Relaxed point defects in TaW (Fd-3m)

Each is one defect in a periodic cell, named by the atoms that it adds and removes. Nearby atoms may have rearranged, and its site needn't be the most stable one. Unless it was free, the lattice is the bulk crystal's, which may come from another functional.

One Ta vacancy (Ta31W32), relaxed in r2SCAN:
63
Lattice="-6.4488 -6.4488 6.4488 -6.4488 6.4488 6.4488 -6.4488 6.4488 -6.4488" pbc="T T T"
W -7.232 5.666 -4.053
W -8.883 4.014 -2.402
Ta -5.647 4.044 -2.432
Ta -8.854 7.25 -2.432
W -7.272 2.418 -0.806
Ta -4.029 2.427 -0.815
W -10.479 5.625 -0.806
Ta -7.264 5.634 -0.807
Ta -10.47 8.868 -0.815
Ta -10.573 2.324 -0.712
W -8.853 0.806 0.806
Ta -5.643 0.806 0.806
W -2.432 0.806 0.806
W -12.091 4.044 0.806
Ta -8.88 4.017 0.811
W -5.643 4.03 0.806
Ta -12.091 7.255 0.806
W -8.867 7.255 0.806
W -12.091 10.465 0.806
Ta -10.573 -0.712 2.324
Ta -13.61 2.324 2.324
W -7.272 -0.806 2.418
Ta -4.029 -0.815 2.427
W -10.502 2.395 2.395
Ta -7.256 2.427 2.427
W -4.013 2.418 2.418
W -13.704 5.625 2.418
Ta -10.47 5.642 2.427
W -7.255 5.643 2.436
Ta -13.713 8.868 2.427
W -10.479 8.885 2.418
W -8.883 -2.402 4.014
Ta -5.647 -2.432 4.044
W -12.091 0.806 4.044
Ta -8.88 0.811 4.017
W -5.643 0.806 4.03
W -15.3 4.014 4.014
Ta -12.087 4.017 4.017
W -8.851 4.047 4.047
Ta -5.638 4.044 4.044
Ta -15.329 7.25 4.044
W -12.091 7.255 4.03
Ta -8.854 7.259 4.044
W -10.479 -0.806 5.625
Ta -7.264 -0.807 5.634
W -13.704 2.418 5.625
Ta -10.47 2.427 5.642
W -7.255 2.436 5.643
Ta -13.705 5.634 5.634
W -10.462 5.643 5.643
W -7.232 -4.053 5.666
W -16.951 5.666 5.666
Ta -7.161 5.737 5.737
Ta -8.854 -2.432 7.25
Ta -12.091 0.806 7.255
W -8.867 0.806 7.255
Ta -15.329 4.044 7.25
W -12.091 4.03 7.255
Ta -8.854 4.044 7.259
Ta -10.47 -0.815 8.868
Ta -13.713 2.427 8.868
W -10.479 2.418 8.885
W -12.091 0.806 10.465

One W vacancy (Ta32W31), relaxed in r2SCAN:
63
Lattice="-6.4488 -6.4488 6.4488 -6.4488 6.4488 6.4488 -6.4488 6.4488 -6.4488" pbc="T T T"
W -7.247 5.651 -4.023
W -8.87 4.027 -2.402
Ta -5.651 4.029 -2.41
Ta -8.868 7.247 -2.41
Ta -10.479 2.418 -0.822
W -7.263 2.411 -0.798
Ta -4.03 2.418 -0.806
W -10.487 5.635 -0.798
Ta -7.275 5.623 -0.786
Ta -10.479 8.867 -0.806
W -8.858 0.797 0.797
Ta -5.642 0.798 0.798
W -2.402 0.809 0.809
W -12.1 4.039 0.797
W -5.659 4.027 0.809
W -8.87 7.238 0.809
Ta -12.1 7.256 0.798
W -12.088 10.496 0.809
Ta -12.008 0.889 0.889
Ta -8.95 3.947 0.889
Ta -10.479 -0.822 2.418
W -7.263 -0.798 2.411
Ta -4.03 -0.806 2.418
Ta -13.72 2.418 2.418
Ta -7.239 2.418 2.418
W -4.03 2.418 2.418
W -13.696 5.635 2.411
W -7.263 5.635 2.426
Ta -10.479 5.659 2.418
Ta -13.704 8.867 2.418
W -10.479 8.867 2.418
Ta -8.95 0.889 3.947
Ta -12.008 3.947 3.947
W -8.87 -2.402 4.027
Ta -5.651 -2.41 4.029
W -12.1 0.797 4.039
W -5.659 0.809 4.027
W -15.299 4.027 4.027
W -8.858 4.039 4.039
Ta -5.642 4.039 4.039
Ta -15.308 7.247 4.029
W -12.088 7.238 4.027
Ta -8.859 7.256 4.039
W -10.487 -0.798 5.635
Ta -7.275 -0.786 5.623
W -13.696 2.411 5.635
W -7.263 2.426 5.635
Ta -13.684 5.623 5.623
W -10.472 5.635 5.635
W -7.247 -4.023 5.651
Ta -10.479 2.418 5.659
W -16.92 5.651 5.651
Ta -7.235 5.662 5.662
Ta -8.868 -2.41 7.247
W -8.87 0.809 7.238
Ta -15.308 4.029 7.247
W -12.088 4.027 7.238
Ta -12.1 0.798 7.256
Ta -8.859 4.039 7.256
Ta -10.479 -0.806 8.867
Ta -13.704 2.418 8.867
W -10.479 2.418 8.867
W -12.088 0.809 10.496
